Relaxed structures: LaRu2Si2N

In LaRu2Si2N, a fraction x of the Si atoms was replaced by Ge. Every composition used one cell of 12 atoms with 4 of these sites, and the atoms and the lattice relaxed.

LaRu2Si2N (started in I4/mmm), relaxed in BEEF-vdW (VASP):
{"group": "Fmmm", "cell": {"a": 5.847, "b": 5.848, "c": 11.451}, "sites": [["La", "4a", 0, 0, 0], ["N", "4b", 0, 0, 0.5], ["Ru", "8f", 0.25, 0.25, 0.25], ["Si", "8i", 0, 0, 0.3485]]}

LaRu2Si2N (I4/mmm), relaxed in r2SCAN+rVV10+SOC (our DFT code):
{"group": "I4/mmm", "cell": {"a": 4.087, "c": 11.43}, "sites": [["La", "2a", 0, 0, 0], ["N", "2b", 0, 0, 0.5], ["Ru", "4d", 0, 0.5, 0.25], ["Si", "4e", 0, 0, 0.3484]]}

LaRu2Si2N (I4/mmm), relaxed in HISS+SOC (our DFT code):
{"group": "I4/mmm", "cell": {"a": 4.105, "c": 11.156}, "sites": [["La", "2a", 0, 0, 0], ["N", "2b", 0, 0, 0.5], ["Ru", "4d", 0, 0.5, 0.25], ["Si", "4e", 0, 0, 0.3457]]}

La2Ru4Si3GeN2 (Amm2), unstable to distortion according to a learned potential, relaxed in PBEsol (our DFT code):
{"group": "Amm2", "cell": {"a": 5.755, "b": 5.749, "c": 11.691}, "sites": [["Ge", "2a", 0, 0, 0.3483], ["La", "2a", 0, 0, 0.0021], ["La", "2b", 0.5, 0, 0.5024], ["N", "2a", 0, 0, 0.506], ["N", "2b", 0.5, 0, 0.999], ["Ru", "8f", 0.2551, 0.2472, 0.7477], ["Si", "2a", 0, 0, 0.6531], ["Si", "2b", 0.5, 0, 0.1481], ["Si", "2b", 0.5, 0, 0.8501]]}

La2Ru4Si3GeN2 (Amm2), unstable to distortion according to a learned potential, relaxed in BEEF-vdW (VASP):
{"group": "Amm2", "cell": {"a": 5.866, "b": 5.857, "c": 11.669}, "sites": [["Ge", "2a", 0, 0, 0.3471], ["La", "2a", 0, 0, 0.0026], ["La", "2b", 0.5, 0, 0.5028], ["N", "2a", 0, 0, 0.5066], ["N", "2b", 0.5, 0, 0.9988], ["Ru", "8f", 0.2555, 0.2469, 0.7475], ["Si", "2a", 0, 0, 0.6542], ["Si", "2b", 0.5, 0, 0.1486], ["Si", "2b", 0.5, 0, 0.8494]]}

LaRu2SiGeN (I4mm), relaxed in r2SCAN (our DFT code):
{"group": "I4mm", "cell": {"a": 4.106, "c": 11.887}, "sites": [["Ge", "2a", 0, 0, 0.6518], ["La", "2a", 0, 0, 0.9949], ["N", "2a", 0, 0, 0.4949], ["Ru", "4b", 0, 0.5, 0.2548], ["Si", "2a", 0, 0, 0.3488]]}

LaRu2SiGeN (started in I4mm), relaxed in PBEsol (our DFT code):
{"group": "Fmm2", "cell": {"a": 5.742, "b": 5.743, "c": 11.962}, "sites": [["Ge", "4a", 0, 0, 0.3495], ["La", "4a", 0, 0, 0.0065], ["N", "4a", 0, 0, 0.5047], ["Ru", "8b", 0.25, 0.25, 0.2448], ["Si", "4a", 0, 0, 0.6496]]}

LaRu2SiGeN (I4mm), relaxed in BEEF-vdW (VASP):
{"group": "I4mm", "cell": {"a": 4.141, "c": 11.967}, "sites": [["Ge", "2a", 0, 0, 0.6516], ["La", "2a", 0, 0, 0.9924], ["N", "2a", 0, 0, 0.4949], ["Ru", "4b", 0, 0.5, 0.2557], ["Si", "2a", 0, 0, 0.3496]]}

LaRu2SiGeN (I4mm), relaxed in r2SCAN+rVV10+SOC (our DFT code):
{"group": "I4mm", "cell": {"a": 4.089, "c": 11.887}, "sites": [["Ge", "2a", 0, 0, 0.3486], ["La", "2a", 0, 0, 0.0049], ["N", "2a", 0, 0, 0.5051], ["Ru", "4b", 0, 0.5, 0.2453], ["Si", "2a", 0, 0, 0.6508]]}

LaRu2SiGeN (started in I4mm), relaxed in HSE06 (our DFT code):
{"group": "Fmm2", "cell": {"a": 5.813, "b": 5.815, "c": 11.735}, "sites": [["Ge", "4a", 0, 0, 0.6533], ["La", "4a", 0, 0, 0.9946], ["N", "4a", 0, 0, 0.4949], ["Ru", "8b", 0.25, 0.25, 0.255], ["Si", "4a", 0, 0, 0.3472]]}

LaRu2SiGeN (started in I4mm), relaxed in HISS+SOC (our DFT code):
{"group": "Fmm2", "cell": {"a": 5.805, "b": 5.806, "c": 11.636}, "sites": [["Ge", "4a", 0, 0, 0.6536], ["La", "4a", 0, 0, 0.9954], ["N", "4a", 0, 0, 0.4948], ["Ru", "8b", 0.25, 0.25, 0.2548], ["Si", "4a", 0, 0, 0.3467]]}

La2Ru4SiGe3N2 (Amm2), unstable to distortion according to a learned potential, relaxed in PBEsol (our DFT code):
{"group": "Amm2", "cell": {"a": 5.758, "b": 5.751, "c": 12.161}, "sites": [["Ge", "2a", 0, 0, 0.6481], ["Ge", "2b", 0.5, 0, 0.1529], ["Ge", "2b", 0.5, 0, 0.8489], ["La", "2a", 0, 0, 0.996], ["La", "2b", 0.5, 0, 0.4948], ["N", "2a", 0, 0, 0.4945], ["N", "2b", 0.5, 0, 0.0011], ["Ru", "8f", 0.2439, 0.2466, 0.253], ["Si", "2a", 0, 0, 0.3516]]}

La2Ru4SiGe3N2 (Amm2), unstable to distortion according to a learned potential, relaxed in BEEF-vdW (VASP):
{"group": "Amm2", "cell": {"a": 5.882, "b": 5.872, "c": 12.168}, "sites": [["Ge", "2a", 0, 0, 0.6492], ["Ge", "2b", 0.5, 0, 0.1544], ["Ge", "2b", 0.5, 0, 0.8473], ["La", "2a", 0, 0, 0.9957], ["La", "2b", 0.5, 0, 0.4938], ["N", "2a", 0, 0, 0.494], ["N", "2b", 0.5, 0, 0.0012], ["Ru", "8f", 0.2432, 0.246, 0.2534], ["Si", "2a", 0, 0, 0.3509]]}

LaRu2Ge2N (Fmmm), relaxed in r2SCAN (our DFT code):
{"group": "Fmmm", "cell": {"a": 5.818, "b": 5.821, "c": 12.327}, "sites": [["Ge", "8i", 0, 0, 0.3485], ["La", "4a", 0, 0, 0], ["N", "4b", 0, 0, 0.5], ["Ru", "8f", 0.25, 0.25, 0.25]]}

LaRu2Ge2N (Fmmm), relaxed in PBEsol (our DFT code):
{"group": "Fmmm", "cell": {"a": 5.746, "b": 5.749, "c": 12.424}, "sites": [["Ge", "8i", 0, 0, 0.3503], ["La", "4a", 0, 0, 0], ["N", "4b", 0, 0, 0.5], ["Ru", "8f", 0.25, 0.25, 0.25]]}

LaRu2Ge2N (Fmmm), relaxed in BEEF-vdW (VASP):
{"group": "Fmmm", "cell": {"a": 5.871, "b": 5.872, "c": 12.46}, "sites": [["Ge", "8i", 0, 0, 0.3491], ["La", "4a", 0, 0, 0], ["N", "4b", 0, 0, 0.5], ["Ru", "8f", 0.25, 0.25, 0.25]]}

LaRu2Ge2N (Fmmm), relaxed in r2SCAN+rVV10+SOC (our DFT code):
{"group": "Fmmm", "cell": {"a": 5.794, "b": 5.795, "c": 12.322}, "sites": [["Ge", "8i", 0, 0, 0.3489], ["La", "4a", 0, 0, 0], ["N", "4b", 0, 0, 0.5], ["Ru", "8f", 0.25, 0.25, 0.25]]}

LaRu2Ge2N (Fmmm), relaxed in HSE06 (our DFT code):
{"group": "Fmmm", "cell": {"a": 5.846, "b": 5.848, "c": 12.117}, "sites": [["Ge", "8i", 0, 0, 0.3465], ["La", "4a", 0, 0, 0], ["N", "4b", 0, 0, 0.5], ["Ru", "8f", 0.25, 0.25, 0.25]]}

LaRu2Ge2N (Fmmm), relaxed in HISS+SOC (our DFT code):
{"group": "Fmmm", "cell": {"a": 5.83, "b": 5.832, "c": 12.037}, "sites": [["Ge", "8i", 0, 0, 0.3464], ["La", "4a", 0, 0, 0], ["N", "4b", 0, 0, 0.5], ["Ru", "8f", 0.25, 0.25, 0.25]]}
